Relaxed crystal structures

YNi9In2 (P4/mbm), relaxed in r2SCAN:
{"group": "P4/mbm", "cell": {"a": 8.143, "c": 4.845}, "sites": [["Y", "2a", 0, 0, 0], ["Ni", "2c", 0, 0.5, 0.5], ["Ni", "8j", 0.0645, 0.2065, 0.5], ["Ni", "8k", 0.1762, 0.6762, 0.2521], ["In", "4g", 0.3752, 0.8752, 0]]}

Ni2Al2Si (P-3m1), relaxed in r2SCAN:
{"group": "P-3m1", "cell": {"a": 3.9, "c": 4.904}, "sites": [["Si", "1a", 0, 0, 0], ["Al", "2d", "1/3", "2/3", 0.6481], ["Ni", "2d", "1/3", "2/3", 0.1465]]}

Ni2BeSi (P21), relaxed in r2SCAN:
{"group": "P2_1", "cell": {"a": 4.298, "b": 4.333, "c": 4.295, "beta": 90.54}, "sites": [["Ni", "2a", 0.144, 0.142, 0.8944], ["Ni", "2a", 0.352, 0.8526, 0.391], ["Be", "2a", 0.8487, 0.8435, 0.5879], ["Si", "2a", 0.6648, 0.1515, 0.1102]]}

Ni3GaAl3 (Ia-3d), relaxed in r2SCAN:
{"group": "Ia-3d", "cell": {"a": 11.323}, "sites": [["Ga", "16a", 0, 0, 0], ["Al", "48f", 0.0084, 0, 0.25], ["Ni", "48g", 0.125, 0.3691, 0.8809]]}

NiBeSi (Pnma), relaxed in r2SCAN:
{"group": "Pnma", "cell": {"a": 4.626, "b": 3.646, "c": 7.193}, "sites": [["Si", "4c", 0.1084, 0.25, 0.6535], ["Be", "4c", 0.1459, 0.25, 0.0136], ["Ni", "4c", 0.7225, 0.25, 0.168]]}

Ni2Al2Si (P3m1), relaxed in r2SCAN:
{"group": "P3m1", "cell": {"a": 3.98, "c": 4.703}, "sites": [["Ni", "1a", 0, 0, 0], ["Ni", "1b", "1/3", "2/3", 0.3051], ["Al", "1a", 0, 0, 0.5082], ["Al", "1c", "2/3", "1/3", 0.1406], ["Si", "1b", "1/3", "2/3", 0.8026]]}

Ni2BeAlAs (P3m1), relaxed in r2SCAN:
{"group": "P3m1", "cell": {"a": 3.846, "c": 4.79}, "sites": [["Ni", "1a", 0, 0, 0], ["Ni", "1b", "1/3", "2/3", 0.2895], ["Al", "1a", 0, 0, 0.4931], ["Be", "1c", "2/3", "1/3", 0.1698], ["As", "1b", "1/3", "2/3", 0.7964]]}

Ni2BeSi2 (P3m1), relaxed in r2SCAN:
{"group": "P3m1", "cell": {"a": 3.778, "c": 4.587}, "sites": [["Ni", "1a", 0, 0, 0], ["Ni", "1b", "1/3", "2/3", 0.3044], ["Be", "1a", 0, 0, 0.512], ["Si", "1c", "2/3", "1/3", 0.1817], ["Si", "1b", "1/3", "2/3", 0.7868]]}

NiBeB (Pnma), relaxed in r2SCAN:
{"group": "Pnma", "cell": {"a": 4.885, "b": 3.104, "c": 6.112}, "sites": [["Ni", "4c", 0.0368, 0.25, 0.6844], ["Be", "4c", 0.1499, 0.25, 0.0523], ["B", "4c", 0.7461, 0.25, 0.1306]]}

LiNiB (P21/c), relaxed in r2SCAN:
{"group": "P2_1/c", "cell": {"a": 4.577, "b": 4.793, "c": 6.083, "beta": 109.62}, "sites": [["Ni", "4e", 0.0013, -0.0004, 0.2992], ["B", "4e", -0.0409, 0.1753, -0.0103], ["Li", "4e", 0.4775, 0.2462, 0.1205]]}

Ni3BeSi4 (R-3m), relaxed in r2SCAN:
{"group": "R-3m", "cell": {"a": 3.767, "c": 23.118}, "sites": [["Be", "3a", 0, 0, 0], ["Ni", "3b", 0, 0, 0.5], ["Ni", "6c", 0, 0, 0.3011], ["Si", "6c", 0, 0, 0.2028], ["Si", "6c", 0, 0, 0.4006]]}

Ni3BeSi4 (R-3m), relaxed in r2SCAN:
{"group": "R-3m", "cell": {"a": 3.773, "c": 46.142}, "sites": [["Be", "6c", 0, 0, 0.0496], ["Ni", "6c", 0, 0, 0.7004], ["Ni", "6c", 0, 0, 0.3988], ["Ni", "6c", 0, 0, 0.7997], ["Si", "6c", 0, 0, 0.3486], ["Si", "6c", 0, 0, 0.7498], ["Si", "6c", 0, 0, 0.448], ["Si", "6c", 0, 0, 0.15]]}

Ni3BeSi4 (P-1), relaxed in r2SCAN:
{"group": "P-1", "cell": {"a": 6.55, "b": 6.495, "c": 5.411, "alpha": 65.12, "beta": 65.65, "gamma": 79.55}, "sites": [["Ni", "1a", 0, 0, 0], ["Ni", "1b", 0, 0, 0.5], ["Ni", "2i", 0.2028, 0.6145, 0.0846], ["Ni", "2i", 0.3833, 0.2077, 0.6982], ["Be", "2i", 0.3191, 0.9054, 0.1537], ["Si", "2i", 0.3144, 0.9007, 0.6197], ["Si", "2i", 0.1058, 0.3069, 0.0585], ["Si", "2i", 0.0937, 0.3103, 0.5316], ["Si", "2i", 0.4946, 0.5119, 0.2449]]}
